Relaxed structures: Pnma PdSi(101) on Pnma Ni3B(010)

3 cells of PdSi(101) on 4 of Ni3B(010), with [10-1] along [001]; the film is strained by +4.1% and +0.4% in the plane and −1.1% along its normal. The learned potential PET-MAD placed the film on the substrate, for up to three pairs of terminations. DFT then relaxed up to 6 Å on each side of the interface, with the rest of the substrate held and the rest of the film rigid, and the same atoms of each slab alone.

The interface (32 B, 96 Ni, 36 Pd and 36 Si atoms), relaxed in r2SCAN+rVV10:
200
Lattice="8.6554 0 0 0 10.2784 0 0 0 38.4" pbc="T T F"
Ni 2.721 2.408 7.358
Ni 7.048 2.408 7.358
Ni 3.766 4.976 7.356
Ni 8.094 4.976 7.356
Ni 2.721 7.547 7.358
Ni 7.048 7.547 7.358
Ni 3.766 10.116 7.356
Ni 8.094 10.116 7.356
B 1.995 0.619 7.504
B 6.323 0.619 7.504
B 0.165 3.189 7.502
B 4.493 3.189 7.502
B 1.995 5.758 7.504
B 6.323 5.758 7.504
B 0.165 8.328 7.502
B 4.493 8.328 7.502
Ni 0.641 1.612 8.453
Ni 4.969 1.612 8.453
Ni 1.517 4.181 8.453
Ni 5.845 4.181 8.453
Ni 0.641 6.751 8.453
Ni 4.969 6.751 8.453
Ni 1.517 9.32 8.453
Ni 5.845 9.32 8.453
Ni 2.816 0.917 9.391
Ni 7.144 0.917 9.391
Ni 3.67 3.49 9.39
Ni 7.997 3.49 9.39
Ni 2.816 6.056 9.391
Ni 7.144 6.056 9.391
Ni 3.67 8.63 9.39
Ni 7.997 8.63 9.39
Ni 0.572 0.148 10.574
Ni 4.899 0.148 10.574
B 4.072 1.964 10.603
B 8.399 1.964 10.603
Ni 1.59 2.716 10.573
Ni 5.918 2.716 10.573
B 2.414 4.532 10.608
B 6.742 4.532 10.608
Ni 0.572 5.287 10.574
Ni 4.899 5.287 10.574
B 4.072 7.103 10.603
B 8.399 7.103 10.603
Ni 1.59 7.855 10.573
Ni 5.918 7.855 10.573
B 2.414 9.671 10.608
B 6.742 9.671 10.608
Ni 2.833 0.927 11.817
Ni 7.161 0.927 11.817
Ni 3.658 3.496 11.817
Ni 7.986 3.496 11.817
Ni 2.833 6.066 11.817
Ni 7.161 6.066 11.817
Ni 3.658 8.635 11.817
Ni 7.986 8.635 11.817
Ni 0.669 1.643 12.625
Ni 4.997 1.643 12.625
Ni 1.494 4.213 12.625
Ni 5.822 4.213 12.625
Ni 0.669 6.782 12.625
Ni 4.997 6.782 12.625
Ni 1.494 9.352 12.625
Ni 5.822 9.352 12.625
B 1.898 0.605 13.856
B 6.225 0.605 13.856
Ni 2.729 2.431 13.856
Ni 7.056 2.431 13.856
B 0.266 3.174 13.856
B 4.594 3.174 13.856
Ni 3.763 5.001 13.856
Ni 8.091 5.001 13.856
B 1.898 5.744 13.856
B 6.225 5.744 13.856
Ni 2.729 7.57 13.856
Ni 7.056 7.57 13.856
B 0.266 8.313 13.856
B 4.594 8.313 13.856
Ni 3.763 10.14 13.856
Ni 8.091 10.14 13.856
Ni 0.676 1.638 15.086
Ni 5.03 1.638 15.106
Ni 1.469 4.216 15.091
Ni 5.842 4.187 15.072
Ni 0.662 6.79 15.093
Ni 4.986 6.794 15.057
Ni 1.497 9.368 15.094
Ni 5.809 9.375 15.088
Ni 3.649 3.477 15.848
Ni 2.863 0.925 15.911
Ni 7.196 0.912 15.948
Ni 7.157 6.038 15.899
Ni 2.813 6.071 15.864
Ni 3.651 8.662 15.907
Ni 7.989 8.664 15.854
Ni 7.979 3.47 15.95
Ni 4.895 5.288 16.993
B 8.431 7.094 17.04
Ni 5.927 7.834 17.046
B 4.135 1.959 17.094
Ni 1.555 2.688 17.114
B 2.386 4.508 17.057
B 4.017 7.123 17.093
Ni 4.952 0.122 17.208
Ni 0.621 0.184 17.175
B 8.337 1.96 17.245
Ni 5.962 2.711 17.164
B 6.81 4.561 17.206
Ni 0.535 5.26 17.168
Ni 1.615 7.879 17.155
B 6.775 9.642 17.152
B 2.478 9.713 17.194
Ni 3.619 3.487 18.235
Ni 8.057 8.59 18.238
Ni 2.829 5.993 18.286
Ni 2.978 0.972 18.366
Ni 7.251 6.158 18.39
Ni 3.631 8.618 18.397
Ni 7.207 0.801 18.46
Ni 7.922 3.437 18.489
Ni 4.99 6.679 18.949
Ni 5.691 4.393 19.033
Ni 0.937 1.7 19.242
Ni 1.436 4.213 19.158
Ni 0.805 6.824 19.221
Ni 5.843 9.024 19.182
Ni 1.485 9.399 19.211
Ni 5.165 1.846 19.314
Pd 3.576 0.056 20.667
Pd 3.507 3.585 20.726
Pd 7.89 5.136 20.671
Pd 3.213 7.039 20.668
Si 6.232 7.072 20.668
Pd 7.965 8.836 20.743
Si 5.991 0.238 20.763
Pd 7.677 1.922 20.801
Si 5.94 3.48 20.952
Si 1.108 0.307 21.108
Si 1.059 3.381 21.167
Si 0.916 6.987 21.415
Si 3.082 1.811 22.253
Si 2.994 5.319 22.251
Si 3.003 8.701 22.28
Si 6.747 5.305 22.8
Si 6.768 8.693 22.833
Si 6.66 1.854 22.973
Pd 4.971 7.004 23.037
Pd 4.936 0.049 23.117
Pd 0.604 1.84 23.132
Pd 0.58 5.202 23.139
Pd 4.888 3.658 23.154
Pd 0.61 8.789 23.171
Pd 7.385 0.153 24.677
Pd 3.083 1.834 24.671
Pd 7.39 3.567 24.674
Pd 3.041 5.343 24.672
Pd 7.394 6.995 24.662
Pd 3.059 8.649 24.682
Si 1.252 0.152 24.911
Si 1.257 3.55 24.893
Si 1.201 6.991 24.856
Si 4.929 0.118 25.493
Si 4.929 3.544 25.493
Si 4.929 6.97 25.493
Si 6.928 1.865 26.366
Si 6.928 5.291 26.366
Si 6.928 8.717 26.366
Si 1.958 1.845 26.958
Si 1.958 5.271 26.958
Si 1.958 8.698 26.958
Pd 0.131 0.136 27.181
Pd 4.473 1.837 27.188
Pd 0.131 3.562 27.181
Pd 4.473 5.263 27.188
Pd 0.131 6.988 27.181
Pd 4.473 8.69 27.188
Pd 2.618 0.134 28.678
Pd 6.93 1.846 28.709
Pd 2.618 3.56 28.678
Pd 6.93 5.272 28.709
Pd 2.618 6.986 28.678
Pd 6.93 8.698 28.709
Si 5.18 0.133 28.995
Si 5.18 3.559 28.995
Si 5.18 6.985 28.995
Si 0.268 0.132 29.601
Si 0.268 3.558 29.601
Si 0.268 6.984 29.601
Si 2.214 1.848 30.574
Si 2.214 5.274 30.574
Si 2.214 8.7 30.574
Si 5.904 1.851 31.049
Si 5.904 5.277 31.049
Si 5.904 8.704 31.049
Pd 4.113 0.138 31.085
Pd 8.398 1.844 31.095
Pd 4.113 3.564 31.085
Pd 8.398 5.27 31.095
Pd 4.113 6.99 31.085
Pd 8.398 8.696 31.095

The strained slab of Pnma PdSi(101) alone (36 Pd and 36 Si atoms), relaxed in r2SCAN+rVV10:
72
Lattice="8.6554 0 0 0 10.2784 0 0 0 24" pbc="T T F"
Pd 3.476 0.138 6.835
Pd 7.75 1.85 6.801
Pd 3.476 3.564 6.835
Pd 7.75 5.276 6.801
Pd 3.476 6.991 6.835
Pd 7.75 8.702 6.801
Si 5.978 0.137 6.876
Si 5.978 3.563 6.876
Si 5.978 6.989 6.876
Si 0.998 0.137 7.306
Si 0.998 3.563 7.306
Si 0.998 6.989 7.306
Si 2.943 1.851 8.311
Si 2.943 5.277 8.311
Si 2.943 8.704 8.311
Si 6.706 1.849 8.919
Si 6.706 5.275 8.919
Si 6.706 8.701 8.919
Pd 4.958 0.133 9.219
Pd 0.572 1.851 9.229
Pd 4.958 3.559 9.219
Pd 0.572 5.277 9.229
Pd 4.958 6.985 9.219
Pd 0.572 8.704 9.229
Pd 3.084 1.845 10.746
Pd 3.084 5.271 10.746
Pd 3.084 8.697 10.746
Pd 7.413 0.144 10.757
Pd 7.413 3.57 10.757
Pd 7.413 6.996 10.757
Si 1.255 0.134 10.95
Si 1.255 3.56 10.95
Si 1.255 6.986 10.95
Si 4.949 0.115 11.564
Si 4.949 3.541 11.564
Si 4.949 6.967 11.564
Si 6.947 1.862 12.437
Si 6.947 5.289 12.437
Si 6.947 8.715 12.437
Si 1.978 1.843 13.029
Si 1.978 5.269 13.029
Si 1.978 8.695 13.029
Pd 0.15 0.134 13.252
Pd 4.492 1.835 13.259
Pd 0.15 3.56 13.252
Pd 4.492 5.261 13.259
Pd 0.15 6.986 13.252
Pd 4.492 8.687 13.259
Pd 2.638 0.131 14.749
Pd 2.638 3.557 14.749
Pd 2.638 6.983 14.749
Pd 6.95 1.843 14.779
Pd 6.95 5.269 14.779
Pd 6.95 8.695 14.779
Si 5.2 0.13 15.066
Si 5.2 3.556 15.066
Si 5.2 6.983 15.066
Si 0.287 0.129 15.672
Si 0.287 3.555 15.672
Si 0.287 6.981 15.672
Si 2.234 1.845 16.645
Si 2.234 5.271 16.645
Si 2.234 8.697 16.645
Si 5.924 1.849 17.12
Si 5.924 5.275 17.12
Si 5.924 8.701 17.12
Pd 4.132 0.135 17.156
Pd 8.417 1.841 17.166
Pd 4.132 3.561 17.156
Pd 8.417 5.268 17.166
Pd 4.132 6.988 17.156
Pd 8.417 8.694 17.166

The interface (32 B, 96 Ni, 36 Pd and 36 Si atoms), relaxed in r2SCAN+rVV10:
200
Lattice="8.6554 0 0 0 10.2784 0 0 0 38.4" pbc="T T F"
Ni 0.685 1.649 7.223
Ni 5.013 1.649 7.223
Ni 1.47 4.216 7.223
Ni 5.798 4.216 7.223
Ni 0.685 6.788 7.223
Ni 5.013 6.788 7.223
Ni 1.47 9.356 7.223
Ni 5.798 9.356 7.223
Ni 2.764 2.423 8.307
Ni 7.092 2.423 8.307
Ni 3.721 4.995 8.308
Ni 8.049 4.995 8.308
Ni 2.764 7.562 8.307
Ni 7.092 7.562 8.307
Ni 3.721 10.135 8.308
Ni 8.049 10.135 8.308
B 1.883 0.611 8.381
B 6.211 0.611 8.381
B 0.273 3.183 8.382
B 4.601 3.183 8.382
B 1.883 5.75 8.381
B 6.211 5.75 8.381
B 0.273 8.322 8.382
B 4.601 8.322 8.382
Ni 0.659 1.638 9.609
Ni 4.987 1.638 9.609
Ni 1.5 4.205 9.61
Ni 5.828 4.205 9.61
Ni 0.659 6.777 9.609
Ni 4.987 6.777 9.609
Ni 1.5 9.344 9.61
Ni 5.828 9.344 9.61
Ni 2.828 0.93 10.375
Ni 7.155 0.93 10.375
Ni 3.66 3.501 10.375
Ni 7.987 3.501 10.375
Ni 2.828 6.069 10.375
Ni 7.155 6.069 10.375
Ni 3.66 8.64 10.375
Ni 7.987 8.64 10.375
Ni 0.562 0.144 11.618
Ni 4.889 0.144 11.618
B 4.064 1.967 11.604
B 8.392 1.967 11.604
Ni 1.6 2.713 11.618
Ni 5.928 2.713 11.618
B 2.424 4.537 11.606
B 6.751 4.537 11.606
Ni 0.562 5.284 11.618
Ni 4.889 5.284 11.618
B 4.064 7.106 11.604
B 8.392 7.106 11.604
Ni 1.6 7.853 11.618
Ni 5.928 7.853 11.618
B 2.424 9.676 11.606
B 6.751 9.676 11.606
Ni 2.833 0.927 12.832
Ni 7.161 0.927 12.832
Ni 3.658 3.496 12.832
Ni 7.986 3.496 12.832
Ni 2.833 6.066 12.832
Ni 7.161 6.066 12.832
Ni 3.658 8.635 12.832
Ni 7.986 8.635 12.832
Ni 0.669 1.643 13.64
Ni 4.997 1.643 13.64
Ni 1.494 4.213 13.64
Ni 5.822 4.213 13.64
Ni 0.669 6.782 13.64
Ni 4.997 6.782 13.64
Ni 1.494 9.352 13.64
Ni 5.822 9.352 13.64
Ni 8.106 4.996 14.833
Ni 7.046 7.585 14.845
B 1.895 0.604 14.87
B 6.225 0.599 14.872
Ni 2.718 2.424 14.874
Ni 7.055 2.423 14.858
B 0.28 3.16 14.879
B 4.58 3.166 14.861
Ni 3.76 5.002 14.862
B 1.895 5.735 14.872
B 6.223 5.747 14.86
Ni 2.729 7.576 14.876
B 0.268 8.324 14.867
B 4.592 8.319 14.868
Ni 3.758 10.148 14.879
Ni 8.098 10.153 14.868
Ni 0.698 1.644 16.142
Ni 5.012 1.649 16.106
Ni 1.487 4.21 16.119
Ni 5.794 4.216 16.087
Ni 0.685 6.803 16.087
Ni 4.983 6.801 16.107
Ni 1.493 9.381 16.114
Ni 5.817 9.354 16.1
Ni 7.981 3.496 16.848
Ni 7.158 6.07 16.809
Ni 7.179 0.91 16.934
Ni 3.639 3.489 16.902
Ni 2.827 6.054 16.906
Ni 3.66 8.665 16.927
Ni 7.973 8.653 16.885
Ni 2.852 0.934 16.978
B 6.678 4.514 17.971
B 8.437 7.065 17.968
B 4.111 1.979 18.084
B 8.399 1.977 18.072
B 2.458 4.513 18.132
B 4.011 7.098 18.105
Ni 0.62 0.119 18.243
Ni 5.014 0.141 18.169
Ni 5.92 2.691 18.163
Ni 0.636 5.29 18.183
Ni 4.874 5.271 18.181
Ni 1.572 7.885 18.154
Ni 5.819 7.882 18.217
B 2.468 9.703 18.172
B 6.816 9.672 18.165
Ni 1.588 2.666 18.3
Ni 7.135 6.056 19.144
Ni 7.938 3.588 19.239
Ni 7.916 8.474 19.297
Ni 3.644 3.476 19.369
Ni 2.82 6.087 19.361
Ni 3.581 8.618 19.394
Ni 3.205 0.889 19.503
Ni 7.303 0.964 19.452
Pd 1.319 4.257 20.741
Pd 5.237 6.199 20.75
Pd 5.649 9.526 20.725
Pd 1.126 1.093 20.843
Pd 5.597 2.626 20.824
Pd 1.329 7.883 20.844
Si 8.291 6.099 20.939
Si 8.121 9.678 21.095
Si 7.995 2.601 21.151
Si 3.14 2.573 21.366
Si 3.159 9.648 21.38
Si 2.973 6.103 21.581
Si 5.086 4.437 22.326
Si 5.158 0.914 22.399
Si 5.08 7.865 22.376
Si 0.172 4.412 22.939
Si 0.182 7.82 22.971
Si 0.103 0.986 23.088
Pd 2.649 4.299 23.25
Pd 7.024 6.119 23.162
Pd 2.667 0.986 23.257
Pd 6.944 2.78 23.298
Pd 2.67 7.932 23.292
Pd 6.964 9.447 23.259
Pd 5.155 0.966 24.808
Pd 0.815 2.684 24.81
Pd 5.117 4.487 24.784
Pd 0.823 6.122 24.796
Pd 5.131 7.758 24.805
Pd 0.81 9.569 24.811
Si 3.345 2.691 25.046
Si 3.28 6.115 24.99
Si 3.336 9.551 25.053
Si 7.004 2.671 25.626
Si 7.004 6.097 25.626
Si 7.004 9.523 25.626
Si 0.347 0.992 26.5
Si 0.347 4.418 26.5
Si 0.347 7.844 26.5
Si 4.033 0.972 27.092
Si 4.033 4.398 27.092
Si 4.033 7.825 27.092
Pd 6.548 0.964 27.321
Pd 2.205 2.689 27.314
Pd 6.548 4.391 27.321
Pd 2.205 6.115 27.314
Pd 6.548 7.817 27.321
Pd 2.205 9.541 27.314
Pd 0.35 0.973 28.842
Pd 4.693 2.687 28.811
Pd 0.35 4.399 28.842
Pd 4.693 6.113 28.811
Pd 0.35 7.825 28.842
Pd 4.693 9.539 28.811
Si 7.255 2.686 29.128
Si 7.255 6.112 29.128
Si 7.255 9.538 29.128
Si 2.342 2.685 29.735
Si 2.342 6.111 29.735
Si 2.342 9.537 29.735
Si 4.289 0.975 30.707
Si 4.289 4.401 30.707
Si 4.289 7.827 30.707
Pd 1.817 0.971 31.229
Si 7.979 0.978 31.183
Pd 6.188 2.691 31.219
Pd 1.817 4.397 31.229
Si 7.979 4.404 31.183
Pd 6.188 6.117 31.219
Pd 1.817 7.823 31.229
Si 7.979 7.83 31.183
Pd 6.188 9.543 31.219

The interface (32 B, 96 Ni, 36 Pd and 36 Si atoms), relaxed in r2SCAN+rVV10:
200
Lattice="8.6554 0 0 0 10.2784 0 0 0 38.4" pbc="T T F"
Ni 2.884 0.912 7.338
Ni 7.212 0.912 7.338
Ni 3.607 3.484 7.338
Ni 7.935 3.484 7.338
Ni 2.884 6.051 7.338
Ni 7.212 6.051 7.338
Ni 3.607 8.623 7.338
Ni 7.935 8.623 7.338
Ni 0.711 1.646 7.917
Ni 5.038 1.646 7.917
Ni 1.454 4.216 7.919
Ni 5.782 4.216 7.919
Ni 0.711 6.785 7.917
Ni 5.038 6.785 7.917
Ni 1.454 9.355 7.919
Ni 5.782 9.355 7.919
B 1.888 0.588 9.171
B 6.215 0.588 9.171
Ni 2.706 2.427 9.225
Ni 7.034 2.427 9.225
B 0.274 3.156 9.17
B 4.602 3.156 9.17
Ni 3.786 4.996 9.224
Ni 8.114 4.996 9.224
B 1.888 5.727 9.171
B 6.215 5.727 9.171
Ni 2.706 7.566 9.225
Ni 7.034 7.566 9.225
B 0.274 8.296 9.17
B 4.602 8.296 9.17
Ni 3.786 10.135 9.224
Ni 8.114 10.135 9.224
Ni 0.661 1.637 10.423
Ni 4.989 1.637 10.423
Ni 1.501 4.207 10.423
Ni 5.829 4.207 10.423
Ni 0.661 6.777 10.423
Ni 4.989 6.777 10.423
Ni 1.501 9.346 10.423
Ni 5.829 9.346 10.423
Ni 2.826 0.929 11.224
Ni 7.154 0.929 11.224
Ni 3.664 3.499 11.225
Ni 7.992 3.499 11.225
Ni 2.826 6.068 11.224
Ni 7.154 6.068 11.224
Ni 3.664 8.638 11.225
Ni 7.992 8.638 11.225
Ni 0.565 0.138 12.447
Ni 4.893 0.138 12.447
B 4.061 1.965 12.447
B 8.389 1.965 12.447
Ni 1.599 2.708 12.447
Ni 5.927 2.708 12.447
B 2.43 4.535 12.447
B 6.758 4.535 12.447
Ni 0.565 5.278 12.447
Ni 4.893 5.278 12.447
B 4.061 7.104 12.447
B 8.389 7.104 12.447
Ni 1.599 7.847 12.447
Ni 5.927 7.847 12.447
B 2.43 9.674 12.447
B 6.758 9.674 12.447
Ni 2.833 0.927 13.678
Ni 7.161 0.927 13.678
Ni 3.658 3.496 13.678
Ni 7.986 3.496 13.678
Ni 2.833 6.066 13.678
Ni 7.161 6.066 13.678
Ni 3.658 8.635 13.678
Ni 7.986 8.635 13.678
Ni 0.678 1.644 14.479
Ni 5.001 1.639 14.48
Ni 1.495 4.206 14.476
Ni 5.817 4.215 14.479
Ni 0.674 6.783 14.472
Ni 5.004 6.786 14.476
Ni 1.487 9.358 14.483
Ni 5.821 9.353 14.484
B 1.903 0.597 15.709
B 6.217 0.599 15.717
Ni 7.03 2.446 15.727
B 0.242 3.182 15.688
B 4.607 3.168 15.709
Ni 3.771 4.995 15.719
Ni 8.095 5.019 15.729
B 1.897 5.745 15.688
B 6.233 5.747 15.694
Ni 2.709 7.595 15.719
Ni 7.068 7.569 15.738
B 0.269 8.315 15.702
B 4.579 8.326 15.687
Ni 8.085 10.137 15.727
Ni 3.766 10.157 15.731
Ni 2.756 2.412 15.755
Ni 4.973 1.64 16.949
Ni 0.66 1.658 16.914
Ni 1.536 4.182 16.91
Ni 5.807 4.251 16.948
Ni 0.65 6.792 16.922
Ni 4.992 6.814 16.918
Ni 5.836 9.331 16.948
Ni 1.468 9.376 16.962
Ni 2.823 6.055 17.716
Ni 7.127 0.919 17.767
Ni 7.986 3.554 17.778
Ni 7.114 6.101 17.838
Ni 8.002 8.605 17.838
Ni 3.642 8.682 17.782
Ni 2.824 0.913 17.865
Ni 3.7 3.49 17.858
B 8.443 1.954 18.687
B 4.128 7.081 18.683
B 6.628 4.507 18.806
B 2.273 9.601 18.837
B 4.139 1.915 18.909
B 2.417 4.537 18.856
Ni 0.615 5.29 18.905
B 8.375 7.064 18.922
B 6.787 9.667 18.864
Ni 5 0.109 19.047
Ni 1.555 2.729 19.006
Ni 5.942 2.693 19.009
Ni 0.501 0.178 19.125
Ni 1.584 7.725 19.071
Ni 4.872 5.332 19.176
Ni 5.845 7.908 19.155
Pd 3.115 0.598 20.643
Pd 7.414 5.63 20.61
Pd 7.835 8.759 20.639
Pd 7.773 2.149 20.739
Pd 3.426 3.68 20.672
Si 1.7 5.654 20.783
Pd 3.578 7.308 20.768
Si 1.596 9.012 20.911
Si 5.281 1.912 21.061
Si 1.482 2.2 21.132
Si 5.322 9.178 21.06
Si 5.127 5.486 21.458
Si 7.3 0.308 22.249
Si 7.196 3.906 22.283
Si 7.146 7.227 22.337
Si 2.212 0.388 22.919
Si 2.276 3.865 22.892
Si 2.339 7.255 22.884
Pd 4.798 0.411 23.065
Pd 4.78 3.706 23.147
Pd 0.488 5.624 23.067
Pd 0.444 8.836 23.144
Pd 0.356 2.171 23.207
Pd 4.804 7.327 23.219
Pd 7.257 0.359 24.685
Pd 2.918 2.067 24.68
Pd 7.234 3.915 24.694
Pd 2.928 5.512 24.688
Pd 7.233 7.199 24.724
Pd 2.921 8.995 24.683
Si 5.449 2.084 24.918
Si 5.381 5.527 24.881
Si 5.426 8.998 24.927
Si 0.453 2.127 25.515
Si 0.453 5.553 25.515
Si 0.453 8.98 25.515
Si 2.451 0.38 26.388
Si 2.451 3.806 26.388
Si 2.451 7.232 26.388
Si 6.137 0.4 26.98
Si 6.137 3.826 26.98
Si 6.137 7.252 26.98
Pd 8.652 0.407 27.21
Pd 4.309 2.109 27.203
Pd 8.652 3.834 27.21
Pd 4.309 5.535 27.203
Pd 8.652 7.26 27.21
Pd 4.309 8.961 27.203
Pd 2.454 0.399 28.731
Pd 6.797 2.111 28.7
Pd 2.454 3.825 28.731
Pd 6.797 5.537 28.7
Pd 2.454 7.251 28.731
Pd 6.797 8.963 28.7
Si 0.704 2.112 29.017
Si 0.704 5.538 29.017
Si 0.704 8.964 29.017
Si 4.446 2.113 29.623
Si 4.446 5.54 29.623
Si 4.446 8.966 29.623
Si 6.393 0.397 30.596
Si 6.393 3.823 30.596
Si 6.393 7.249 30.596
Si 1.428 0.394 31.071
Pd 3.921 0.401 31.117
Pd 8.292 2.107 31.107
Si 1.428 3.82 31.071
Pd 3.921 3.827 31.117
Pd 8.292 5.533 31.107
Si 1.428 7.246 31.071
Pd 3.921 7.253 31.117
Pd 8.292 8.959 31.107
